Relaxed structures: amorphous SiO2/HfO2 with an oxide layer of 75% W and 25% Gd

Each slab has the added oxide between SiO2 below and HfO2 above. Learned potentials melted, quenched and relaxed it. DFT then relaxed only its middle, for up to 12 steps.

A slab (Gd2Hf24O117Si24W6), relaxed in r2SCAN:
173
Lattice="10.5 0 0 0 10.5 0 0 0 30" pbc="T T F"
O 9.397 2.346 5.06
O 0.727 4.237 5.093
O 8.346 4.826 5.067
O 1.41 1.772 5.529
Si 9.644 3.925 5.462
O 10.32 10.194 5.551
O 3.377 3.662 5.737
O 6.551 6.678 5.673
Si 10.37 1.303 5.846
Si 1.814 3.294 5.94
O 2.364 9.515 6.055
Si 7.235 5.285 6.183
O 6.019 4.172 6.328
O 4.699 8.564 6.279
Si 0.819 9.331 6.505
O 4.219 6.012 6.598
Si 4.443 4.417 6.721
Si 5.361 7.169 6.665
O 0.429 7.787 6.834
O 9.6 4.135 7.048
Si 3.451 9.07 7.183
O 9.992 1.498 7.427
O 1.483 3.366 7.538
O 7.773 5.666 7.693
O 2.749 7.837 8.021
O 0.869 9.965 8.006
O 4.112 3.984 8.246
Si 0.24 4.218 8.167
Si 1.226 7.245 8.182
O 5.928 7.349 8.193
O 4.053 10.207 8.186
O 0.948 5.666 8.278
Si 10.428 0.563 8.681
Si 7.366 6.831 8.75
O 8.214 8.214 8.836
O 6.441 10.229 9.19
O 4.901 1.84 9.283
O 9.081 0.092 9.394
Si 4.915 0.232 9.467
Si 4.119 3.182 9.616
O 0.733 7.835 9.624
Si 7.849 9.597 9.636
O 0.901 1.26 9.723
O 0.063 3.693 9.706
O 7.508 6.123 10.204
O 2.667 2.982 10.386
Si 1.063 2.651 10.483
O 5.005 4.065 10.621
O 4.348 10.486 10.949
O 2.926 7.342 10.962
Si 1.487 8.151 11.021
O 7.77 9.328 11.222
O 5.551 7.922 11.465
O 1.664 9.635 11.53
Si 7.912 5.873 11.746
O 0.743 2.286 12.046
O 9.42 5.359 12.013
Si 4.176 7.262 11.963
Si 5.265 4.417 12.149
O 0.527 7.444 12.163
O 6.882 4.737 12.309
Si 6.863 8.518 12.271
Gd 2.941 0.5 12.487
O 4.423 5.751 12.48
O 7.725 7.188 12.67
O 8.633 2.615 12.789
O 1.519 4.857 12.811
O 5.189 3.163 13.154
W 0.28 5.959 13.223
Si 10.098 2.157 13.281
O 3.71 8.099 13.314
O 6.473 9.378 13.539
O 9.959 0.547 13.689
Hf 7.081 3.009 13.926
O 4.18 0.369 14.443
O 0.135 2.925 14.565
O 1.34 6.954 14.604
O 1.774 0.198 14.682
O 9.737 5.532 14.697
W 3.076 7.406 14.937
O 7.019 1.428 15.021
Si 0.181 0.118 15.068
O 7.447 4.433 15.176
Hf 5.958 10.329 15.184
O 3.948 6.021 15.432
O 10.42 9.177 15.803
Si 8.587 5.347 15.853
O 3.323 8.738 16.058
W 3.117 0.533 16.172
O 8.076 6.828 16.221
O 2.693 2.232 16.306
O 6.21 8.658 16.276
O 10.258 0.972 16.427
Gd 0.477 3.173 16.764
O 4.788 0.38 16.902
O 9.243 4.659 17.141
O 1.948 10.366 17.413
W 6.875 7.493 17.524
O 1.739 4.785 17.725
O 5.692 6.183 17.686
O 8.518 9.294 17.692
W 10.178 9.773 17.653
O 0.533 8.505 18.643
O 10.244 3.163 18.895
O 7.963 6.695 18.925
O 6.455 8.647 18.939
O 0.088 0.522 19.059
O 6.779 1.127 19.167
O 3.681 3.837 19.189
O 7.087 4.043 19.18
O 3.498 6.272 19.244
O 3.676 9.038 19.229
O 3.604 1.036 19.303
Hf 8.981 4.787 19.353
Hf 5.327 4.938 19.486
W 2.052 5.063 19.461
O 0.276 5.895 19.459
Hf 2.038 10.189 19.551
Hf 5.338 10.341 19.569
Hf 10.377 2.096 20.619
O 1.752 3.595 20.612
Hf 3.622 2.424 20.724
Hf 7.125 2.366 20.658
Hf 0.067 7.55 20.72
Hf 3.715 7.715 20.743
Hf 7.313 7.756 20.732
O 8.992 8.733 20.716
O 8.888 3.522 20.918
O 1.8 8.742 20.926
O 5.362 3.521 20.955
O 5.465 6.295 20.971
O 1.787 1.053 21.098
O 5.449 8.864 21.087
O 5.285 1.039 21.215
O 8.791 1.052 21.177
O 1.982 6.23 21.164
O 8.842 6.209 21.165
O 0.102 2.155 22.794
O 3.608 2.152 22.791
O 7.109 2.153 22.792
O 0.101 7.407 22.806
O 3.608 7.403 22.803
O 7.109 7.405 22.805
O 0.111 4.88 22.999
O 3.611 4.878 22.995
O 7.112 4.878 22.997
O 0.109 10.127 22.992
O 3.61 10.125 22.989
O 7.111 10.125 22.992
Hf 1.86 0.741 23.275
Hf 5.362 0.74 23.275
Hf 8.859 0.743 23.277
Hf 1.86 5.993 23.289
Hf 5.362 5.992 23.288
Hf 8.86 5.996 23.292
Hf 0.11 3.404 24.381
Hf 3.611 3.403 24.378
Hf 7.111 3.402 24.38
Hf 0.109 8.66 24.387
Hf 3.61 8.659 24.384
Hf 7.11 8.658 24.386
O 1.859 2.11 24.745
O 5.36 2.109 24.747
O 8.858 2.11 24.752
O 5.361 4.549 24.81
O 1.864 4.551 24.811
O 8.862 4.551 24.813
O 1.857 7.364 24.759
O 5.359 7.363 24.76
O 8.857 7.364 24.767
O 1.861 9.806 24.806
O 5.359 9.805 24.806
O 8.86 9.807 24.809

A slab (Gd2Hf24O117Si24W6), relaxed in r2SCAN:
173
Lattice="10.5 0 0 0 10.5 0 0 0 31" pbc="T T F"
O 9.19 0.723 5.502
O 6.332 1.3 5.481
O 3.861 0.31 5.645
O 1.359 10.039 5.728
O 3.289 8.157 5.908
O 3.444 5.372 6.061
Si 7.74 1.018 6.256
Si 4.929 1.329 6.335
Si 2.856 9.693 6.291
Si 10.483 0.13 6.373
O 4.402 2.863 6.415
Si 3.821 6.833 6.687
O 5.456 6.79 6.705
Si 3.469 4.04 7.011
O 7.414 4.981 6.974
O 7.447 10.14 7.038
O 1.947 3.514 7.06
O 8.003 7.577 7.071
O 0.426 1.409 7.243
O 7.867 2.301 7.242
O 9.841 3.925 7.209
O 9.927 9.384 7.247
Si 6.879 6.454 7.399
Si 0.567 2.962 7.635
Si 8.284 3.799 7.67
Si 8.409 9.022 7.676
O 5.157 0.792 7.869
O 3.045 9.826 7.921
O 3.082 6.84 8.166
O 3.98 4.497 8.516
O 5.314 8.679 8.689
Si 4.472 10.071 8.694
O 6.716 6.516 9.018
O 0.556 2.949 9.253
O 8.104 3.951 9.262
O 8.279 9.181 9.268
Si 3.463 5.837 9.379
Si 5.782 7.557 9.813
O 2.124 1.123 10.285
O 4.531 6.656 10.299
O 4.321 10.354 10.273
O 2.255 5.537 10.432
Si 0.989 2.216 10.609
O 5.854 3.825 10.713
Si 7.483 4.068 10.753
Si 8.133 8.904 10.822
O 6.692 8.137 11.019
Si 3.376 0.731 11.234
O 9.504 8.244 11.374
O 10.321 1.563 11.533
O 8.028 2.73 11.499
O 1.673 3.278 11.591
O 7.933 10.289 11.642
O 7.829 5.285 11.716
O 4.24 1.986 11.757
Si 2.27 4.738 11.856
Si 4.925 3.42 11.953
O 3.82 4.547 12.282
Si 9.206 2.293 12.464
O 2.812 10.466 12.523
Si 10.103 8.198 12.91
O 1.231 8.399 12.954
O 1.389 5.254 13.113
Si 8.13 10.338 13.246
O 5.846 3.342 13.326
O 9.843 3.568 13.262
Si 2.514 9.223 13.507
O 8.502 1.365 13.613
O 9.535 6.9 13.581
O 3.968 8.46 13.606
O 9.395 9.46 13.694
O 6.685 9.739 13.798
Gd 8.04 5.499 13.857
O 6.069 6.835 14.008
Si 0.499 4.346 14.158
W 5.648 8.448 14.614
O 2.136 9.793 14.996
W 5.883 2.964 15.153
O 10.025 5.088 15.245
O 1.404 3.61 15.282
O 6.103 1.296 15.507
O 7.318 3.894 15.702
O 4.363 3.475 15.945
O 6.803 8.241 16.016
O 4.423 9.14 15.964
O 1.675 6.201 16.711
W 2.952 10.022 16.695
W 0.751 4.77 16.857
O 1.268 0.641 17.051
O 3.807 1.023 17.247
O 9.796 2.666 17.376
O 6.868 5.916 17.442
O 9.846 5.234 17.838
W 6.995 7.628 17.915
Hf 3.856 2.94 17.956
O 1.968 3.767 18.041
O 2.448 8.941 17.967
O 8.706 8.152 18.097
W 0.05 1.275 18.233
Gd 7.951 3.967 18.228
O 5.607 8.763 18.228
O 5.666 3.516 18.312
O 9.082 0.267 18.355
O 0.631 10.3 19.622
O 0.527 2.236 19.778
O 3.709 2.285 19.849
O 6.821 7.257 19.781
Hf 9.369 9.177 19.796
O 7.149 2.177 20.003
O 3.791 4.738 19.996
O 0.414 7.827 20.038
O 3.845 10.141 19.979
O 3.803 7.622 20.111
O 7.433 4.76 20.222
O 7.404 9.745 20.177
O 0.261 4.876 20.322
Hf 2.206 8.934 20.288
Hf 5.495 8.957 20.329
Hf 5.682 3.62 20.442
Hf 1.949 3.833 20.415
Hf 7.465 0.907 21.465
Hf 3.83 0.997 21.504
Hf 3.838 6.209 21.523
Hf 7.187 6.281 21.519
Hf 0.423 6.414 21.498
O 9.337 10.233 21.533
Hf 0.328 1.08 21.57
O 2.06 10.375 21.745
O 5.58 10.437 21.741
O 5.539 5.11 21.841
O 9.014 7.203 21.831
O 2.034 2.442 21.938
O 2.139 5.182 21.887
O 9.135 2.202 22.024
O 5.426 2.403 22
O 5.623 7.645 21.982
O 2.088 7.671 21.974
O 0.324 1.186 23.629
O 3.82 1.187 23.631
O 7.323 1.186 23.63
O 0.324 6.437 23.633
O 3.821 6.436 23.634
O 7.32 6.438 23.634
O 0.321 3.708 23.822
O 3.822 3.708 23.827
O 7.322 3.708 23.825
O 0.322 8.958 23.824
O 3.825 8.961 23.823
O 7.321 8.958 23.828
Hf 2.071 2.59 24.115
Hf 5.571 2.591 24.115
Hf 9.072 2.59 24.114
Hf 2.073 7.841 24.117
Hf 5.571 7.839 24.12
Hf 9.072 7.84 24.119
Hf 0.322 5.174 25.212
Hf 3.821 5.174 25.215
Hf 7.322 5.174 25.213
Hf 0.323 10.425 25.211
Hf 3.823 10.425 25.212
Hf 7.322 10.424 25.213
O 2.071 1.214 25.587
O 5.573 1.208 25.582
O 9.072 1.21 25.583
O 2.069 4.023 25.641
O 5.573 4.019 25.644
O 9.072 4.021 25.642
O 2.072 6.465 25.59
O 5.569 6.46 25.59
O 9.072 6.461 25.587
O 2.073 9.274 25.64
O 5.571 9.268 25.649
O 9.073 9.271 25.645

A slab (Gd2Hf24O117Si24W6), relaxed in r2SCAN:
173
Lattice="10.5 0 0 0 10.5 0 0 0 30" pbc="T T F"
O 3.067 4.83 5.046
O 4.667 7.1 5.115
O 5.625 4.54 5.166
O 2.52 8.545 5.242
O 5.421 1.825 5.427
O 1.335 2.779 5.456
O 0.708 10.421 5.499
Si 4.436 5.567 5.561
O 0.04 7.7 5.576
O 4.965 9.688 5.559
O 9.241 5.176 5.687
O 3.071 0.876 5.948
O 7.597 3.036 5.926
Si 4.02 8.399 5.851
Si 5.995 3.208 6.031
Si 1.106 8.886 5.959
Si 1.522 1.25 6.062
Si 2.011 4.146 6.088
Si 4.64 0.647 6.193
Si 10.241 6.297 6.354
O 1.077 5.396 6.542
Si 8.636 4.002 6.656
O 4.352 5.691 7.181
O 9.753 3.099 7.397
O 2.792 3.655 7.442
O 3.855 8.33 7.481
O 1.115 1.322 7.607
O 5.402 3.393 7.556
O 1.316 8.785 7.586
O 5.012 0.699 7.777
O 7.817 4.798 7.813
O 9.558 6.74 7.774
Si 4.153 4.334 8.04
Si 10.461 2.067 8.415
Si 2.661 8.774 8.503
Si 8.626 5.834 8.742
O 9.502 0.92 9.069
O 3.054 10.206 9.152
Si 4.47 0.479 9.273
O 7.495 6.674 9.508
O 0.588 2.9 9.649
O 3.995 4.7 9.587
O 9.541 5.088 9.821
O 2.549 7.819 9.807
O 4.133 1.85 10.081
O 5.593 10.11 10.075
Si 9.49 0.3 10.577
O 10.248 9.372 10.682
O 7.957 0.103 11.031
Si 4.232 5.131 11.135
Si 7.05 6.582 11.063
Si 6.657 9.699 11.218
Si 0.509 2.753 11.26
O 5.645 5.865 11.253
Si 9.634 5.409 11.41
Si 2.812 7.803 11.423
O 6.978 8.143 11.44
O 10.115 1.432 11.573
Si 3.591 2.275 11.566
O 10.361 6.822 11.599
O 2.016 2.51 11.745
O 3.157 6.223 11.697
O 8.105 5.682 11.923
O 4.022 8.812 11.882
O 4.253 3.718 11.954
O 10.387 4.086 11.979
Si 10.479 8.399 12.008
O 1.595 8.434 12.285
O 3.962 1.029 12.53
O 6.091 10.091 12.72
Si 4.458 10.03 12.872
O 9.506 8.914 13.155
O 3.993 9.692 14.382
Gd 8.124 9.905 14.51
O 1.659 0.804 14.66
O 6.395 1.195 14.928
O 9.246 1.365 14.938
O 10.295 6.361 15.266
O 1.238 8.623 15.35
O 4.1 3.111 15.435
O 4.494 6.923 15.407
W 2.438 9.961 15.401
O 6.415 8.997 15.606
O 1.054 3.224 15.651
O 7.389 6.529 15.746
W 5.722 2.356 16.035
O 6.854 3.694 16.101
O 9.257 8.988 16.209
W 5.844 7.454 16.347
W 2.562 3.678 16.431
W 9.745 2.157 16.456
W 10.393 7.6 16.458
O 9.376 3.92 16.694
Hf 7.894 5.234 17.149
O 2.463 5.325 17.051
O 2.785 10.416 17.07
O 0.504 1.332 17.406
O 8.434 1.539 17.587
O 1.313 7.535 17.648
O 5.6 1.656 17.669
O 6.026 5.824 17.708
O 9.306 6.638 17.809
O 2.736 2.725 17.875
O 5.208 8.133 17.989
Hf 2.046 6.305 19.03
Gd 1.964 0.942 19.141
O 7.934 4.675 19.18
O 0.511 4.925 19.336
O 3.855 5.236 19.34
O 0.153 9.973 19.275
Hf 9.12 0.797 19.427
Hf 5.341 6.723 19.442
O 7.376 10.092 19.367
O 4.073 0.173 19.542
Hf 5.902 1.001 19.672
O 7.396 7.17 19.702
O 3.343 7.685 19.845
Hf 9.277 6.302 19.883
O 10.45 2.121 20.061
O 0.639 7.267 20.138
O 7.705 1.998 20.316
O 5.406 2.808 20.425
O 2.415 2.699 20.624
Hf 0.66 3.746 20.913
Hf 7.276 3.843 20.858
Hf 3.873 4.034 20.921
Hf 3.954 9.243 20.927
Hf 7.387 8.812 20.954
Hf 0.26 9.002 20.998
O 5.542 7.975 21.079
O 5.711 5.163 21.329
O 9.109 7.779 21.318
O 2.075 10.054 21.329
O 9.18 4.847 21.391
O 2.172 5.147 21.449
O 9.136 10.319 21.37
O 5.739 10.445 21.436
O 0.413 3.915 23.045
O 3.911 3.913 23.047
O 7.41 3.914 23.045
O 0.412 9.165 23.044
O 3.911 9.163 23.045
O 7.412 9.164 23.042
O 0.414 1.192 23.238
O 3.913 1.191 23.239
O 7.412 1.19 23.238
O 0.413 6.441 23.239
O 3.912 6.439 23.242
O 7.413 6.44 23.238
Hf 2.162 0.078 23.529
Hf 5.662 0.078 23.527
Hf 9.163 0.078 23.527
Hf 2.162 5.327 23.53
Hf 5.662 5.327 23.53
Hf 9.163 5.327 23.529
Hf 0.413 2.663 24.628
Hf 3.913 2.662 24.629
Hf 7.413 2.662 24.628
Hf 0.413 7.914 24.628
Hf 3.914 7.913 24.629
Hf 7.413 7.913 24.626
O 2.16 3.958 25.005
O 5.662 3.959 25.004
O 9.162 3.956 25.001
O 2.16 9.208 25.002
O 5.663 9.209 25.001
O 9.161 9.207 24.999
O 2.163 1.516 25.053
O 5.663 1.517 25.053
O 9.162 1.516 25.052
O 2.163 6.766 25.054
O 5.664 6.768 25.052
O 9.163 6.766 25.053

A slab (Gd2Hf24O117Si24W6), relaxed in r2SCAN:
173
Lattice="10.5 0 0 0 10.5 0 0 0 30" pbc="T T F"
O 4.816 9.271 5.01
O 5.303 1.534 5.136
O 2.946 6.941 5.233
O 7.318 10.379 5.221
O 1.127 8.597 5.324
O 5.71 4.229 5.437
Si 5.718 0.02 5.583
O 1.994 0.681 5.653
O 5.503 6.865 5.718
Si 4.252 7.87 5.726
O 0.053 6.23 5.8
O 7.854 5.862 5.936
Si 1.434 7.113 5.919
O 9.991 10.393 5.927
Si 5.011 2.874 6.018
O 3.381 3.003 5.984
O 0.699 2.908 6.093
Si 8.499 0.38 6.233
O 8.59 2.023 6.211
Si 6.28 5.552 6.224
Si 1.025 9.971 6.152
Si 2.096 2.129 6.409
Si 9.253 5.872 6.768
Si 9.8 2.844 6.94
O 5.594 0.103 7.207
O 3.852 8.416 7.192
O 9.397 4.352 7.307
O 1.685 7.072 7.538
O 5.571 2.79 7.563
O 1.512 9.627 7.682
O 8.112 10.235 7.676
O 6.005 5.307 7.825
O 2.183 1.842 8.014
O 9.069 6.907 8.031
Si 2.499 8.381 8.074
O 10.091 1.973 8.277
Si 6.66 10.375 8.388
Si 5.738 3.947 8.701
Si 0.983 1.852 9.093
O 6.125 9.059 9.136
O 6.884 0.996 9.538
O 4.383 3.953 9.611
O 3.016 8.241 9.564
Si 9.155 7.03 9.701
O 6.951 3.814 9.769
O 0.914 0.546 10.042
O 1.11 3.147 10.055
O 10.431 8.008 10.112
O 7.741 7.581 10.398
O 9.403 5.644 10.507
Si 6.456 8.56 10.634
Si 3.478 7.564 10.949
O 3.513 5.953 10.999
Si 7.458 0.814 11.053
Si 4.016 4.437 11.125
O 9.06 0.9 11.202
O 5.037 8.005 11.246
Si 6.873 3.679 11.378
Si 0.126 0.567 11.47
Si 0.572 8.127 11.648
O 6.918 9.851 11.553
Si 1.281 3.235 11.665
O 6.874 2.117 11.828
O 2.876 3.562 11.875
O 2.207 7.989 11.877
O 5.446 4.308 11.961
O 7.981 4.528 12.188
Si 9.602 5.446 12.182
O 0.237 9.632 12.172
O 0.838 1.787 12.305
O 0.331 4.358 12.285
O 10.319 6.962 12.454
O 9.185 5.496 13.879
O 6.357 7.159 13.893
Gd 6.934 4.952 14.312
O 7.427 2.83 14.908
O 4.855 9.475 14.937
O 0.767 8.981 15.008
W 6.307 8.452 15.118
O 7.935 9.232 15.098
O 4.677 5.03 15.226
O 1.618 5.579 15.389
Hf 10.122 5.486 15.568
O 1.802 0.998 15.835
O 10.34 3.448 15.778
Gd 2.663 9.398 15.959
O 9.463 0.897 16.247
O 8.073 5.37 16.227
W 3.295 5.513 16.24
O 3.416 7.285 16.241
Hf 9.863 9.296 16.21
W 7.931 1.938 16.383
O 2.603 3.493 16.463
O 9.73 7.235 16.546
W 1.165 2.466 16.588
O 6.66 0.825 16.714
O 6.264 7.543 16.683
Hf 8.029 6.87 17.541
O 0.816 9.533 17.607
O 7.954 3.092 17.783
O 4.008 9.562 17.916
O 3.723 5.218 18.004
O 8.287 8.842 17.957
O 0.626 5.038 18.126
O 0.8 2.317 18.34
O 8.712 5.902 19.149
O 6.1 5.547 19.331
O 5.835 2.977 19.375
O 9.425 0.444 19.474
O 2.563 0.588 19.493
O 6.042 0.063 19.57
Hf 7.569 4.063 19.57
W 0.685 4.158 19.645
Hf 0.766 9.812 19.56
Hf 4.38 4.301 19.724
W 3.923 9.556 19.676
Hf 7.843 9.648 19.721
O 9.498 3.392 19.757
O 2.46 3.61 19.771
O 2.411 8.61 19.983
O 4.978 8.159 20.222
O 10.055 8.39 20.219
O 7.582 7.947 20.779
Hf 5.927 1.54 20.949
Hf 9.285 6.762 20.926
O 0.46 5.47 20.957
Hf 5.987 6.664 21.021
Hf 9.468 1.687 21.059
Hf 2.468 1.787 21.084
O 7.633 2.683 21.087
O 4.257 2.708 21.211
O 0.721 2.78 21.266
O 4.194 0.142 21.391
O 0.733 0.282 21.43
O 4.411 5.417 21.368
O 7.801 0.23 21.497
O 7.695 5.402 21.451
O 2.477 1.358 23.08
O 5.972 1.354 23.081
O 9.477 1.353 23.086
O 2.479 6.607 23.087
O 5.974 6.604 23.09
O 9.474 6.603 23.09
O 2.471 4.081 23.282
O 5.973 4.08 23.281
O 9.477 4.076 23.281
O 2.473 9.332 23.285
O 5.975 9.326 23.28
O 9.474 9.328 23.277
Hf 0.724 5.192 23.574
Hf 4.223 5.194 23.575
Hf 7.726 5.193 23.572
Hf 0.723 10.444 23.567
Hf 4.226 10.441 23.568
Hf 7.724 10.443 23.567
Hf 2.474 2.604 24.667
Hf 5.972 2.606 24.665
Hf 9.475 2.607 24.668
Hf 2.474 7.857 24.672
Hf 5.975 7.855 24.672
Hf 9.475 7.86 24.669
O 0.732 1.311 25.04
O 4.226 1.311 25.039
O 7.717 1.315 25.037
O 0.73 6.564 25.044
O 4.224 6.561 25.049
O 7.726 6.563 25.045
O 0.722 3.751 25.1
O 4.22 3.751 25.096
O 7.726 3.753 25.092
O 0.72 9.005 25.094
O 4.226 9.001 25.093
O 7.725 9.005 25.093

A slab (Gd2Hf24O117Si24W6), relaxed in r2SCAN:
173
Lattice="10.5 0 0 0 10.5 0 0 0 30" pbc="T T F"
O 3.835 1.949 5.072
O 5.42 7.312 5.07
O 7.179 9.641 5.232
O 4.566 9.791 5.154
O 4.214 4.76 5.319
O 2.009 0.063 5.505
O 2.869 7.014 5.609
O 0.617 8.298 5.562
Si 5.799 8.831 5.636
O 9.753 10.49 5.563
Si 3.579 0.453 5.715
O 0.619 5.64 5.698
Si 4.319 6.324 5.814
O 7.817 1.751 5.921
Si 3.627 3.347 5.917
Si 8.202 0.136 6.044
O 2.006 3.444 6.095
Si 0.658 9.84 6.06
O 9.778 3.491 6.205
Si 1.352 7.005 6.158
Si 0.667 4.243 6.528
Si 8.435 2.931 6.905
O 5.976 8.555 7.229
O 3.978 0.544 7.293
O 4.425 3.103 7.313
O 7.401 4.099 7.428
O 4.625 6.351 7.416
O 8.092 10.269 7.638
O 0.725 9.852 7.669
O 1.272 7.04 7.791
O 0.771 4.534 8.126
Si 4.677 1.736 8.152
Si 5.634 7.336 8.242
O 8.822 2.155 8.272
O 6.238 1.427 8.476
Si 7.788 0.97 8.687
O 6.863 6.361 8.692
Si 0.782 5.956 8.859
Si 7.158 4.758 8.997
O 9.744 6.35 9.194
Si 1.087 9.773 9.221
O 3.692 1.756 9.417
O 2.638 9.357 9.376
O 4.959 8.109 9.528
O 5.836 4.232 9.834
O 0.232 8.602 9.863
O 8.074 8.319 10.01
O 0.672 0.592 10.059
O 8.354 4.367 10.107
O 1.777 5.942 10.108
O 7.93 0.468 10.188
Si 9.517 7.625 10.159
Si 3.806 8.887 10.383
Si 3.696 1.416 10.981
Si 7.794 9.578 11.015
O 10.393 2.814 11.169
O 4.132 10.322 11.189
Si 5.132 4.087 11.313
O 3.893 5.129 11.401
Si 2.702 6.208 11.4
O 3.25 7.748 11.428
Si 0.711 1.433 11.454
O 4.719 2.528 11.542
Si 9.079 3.728 11.455
O 9.846 7.119 11.648
O 2.288 1.733 11.685
O 6.508 9.426 11.897
O 9.128 9.541 11.944
O 8.051 2.744 12.226
O 6.107 4.347 12.59
O 9.571 4.856 12.588
O 1.677 5.952 12.666
O 0.245 0.659 12.826
Si 6.887 3.095 13.318
W 10.456 6.402 13.264
O 1.141 8.294 13.622
W 9.74 9.735 13.696
Gd 5.807 10.254 13.719
O 6.038 1.851 13.785
O 9.339 7.89 13.995
O 3.586 9.915 14.197
O 8.256 10.416 14.289
O 3.551 7.149 14.625
O 7.683 3.614 14.67
W 2.589 8.559 14.765
O 6.181 8.429 14.946
O 0.047 5.808 14.957
O 0.222 10.124 15.35
O 5.925 5.705 15.813
O 10.005 2.79 16.094
W 8.315 3.048 16.307
W 6.1 7.332 16.345
O 2.283 8.696 16.592
O 7.559 1.588 17.014
Gd 9.903 6.173 17.152
O 7.726 7.532 17.206
W 0.467 9.989 17.204
O 8.159 4.576 17.3
O 10.393 8.234 17.327
O 1.76 0.78 17.392
O 4.741 7.896 17.408
O 9.55 0.176 18.038
Hf 3.144 8.237 18.653
O 0.909 5.743 18.775
O 3.984 10.054 18.84
O 3.733 2.816 18.998
O 8.997 2.818 19.047
O 1.409 9.475 19.023
O 6.522 2.789 19.146
O 3.495 6.221 19.055
O 6.382 6.156 19.143
O 6.84 9.755 19.082
Hf 7.807 1.126 19.177
O 1.261 2.788 19.192
O 8.909 6.214 19.193
Hf 2.621 1.137 19.277
Hf 7.609 7.854 19.324
Hf 2.501 4.464 19.441
Hf 7.779 4.466 19.503
O 9.243 8.296 20.372
O 4.09 8.15 20.472
Hf 5.257 9.88 20.509
O 9.315 0.817 20.556
Hf 10.347 2.671 20.562
Hf 5.13 2.773 20.585
Hf 10.466 6.224 20.56
Hf 4.999 6.265 20.584
Hf 0.134 9.666 20.637
O 4.053 1.032 20.816
O 3.981 4.499 20.855
O 9.289 4.459 20.885
O 1.344 0.932 20.968
O 6.591 1.022 20.976
O 6.511 7.96 21.028
O 6.498 4.487 21.084
O 1.309 4.598 21.065
O 1.189 7.878 21.074
O 0.124 2.723 22.687
O 5.369 2.739 22.686
O 0.127 6.226 22.688
O 5.372 6.229 22.686
O 0.12 9.732 22.681
O 5.371 9.727 22.678
O 2.648 2.733 22.885
O 7.897 2.733 22.88
O 2.651 6.23 22.881
O 7.903 6.227 22.875
O 2.648 9.732 22.873
O 7.894 9.728 22.885
Hf 1.532 0.981 23.167
Hf 6.785 0.981 23.167
Hf 1.535 4.481 23.173
Hf 6.781 4.481 23.17
Hf 1.535 7.981 23.165
Hf 6.784 7.976 23.167
Hf 4.119 2.732 24.271
Hf 9.369 2.728 24.269
Hf 4.12 6.231 24.271
Hf 9.368 6.227 24.268
Hf 4.119 9.73 24.262
Hf 9.371 9.728 24.266
O 0.162 0.976 24.641
O 5.411 0.982 24.634
O 0.162 4.476 24.643
O 5.413 4.484 24.645
O 0.162 7.983 24.635
O 5.412 7.981 24.638
O 2.971 0.979 24.693
O 8.222 0.982 24.694
O 2.971 4.484 24.702
O 8.221 4.481 24.697
O 2.972 7.985 24.692
O 8.222 7.974 24.694
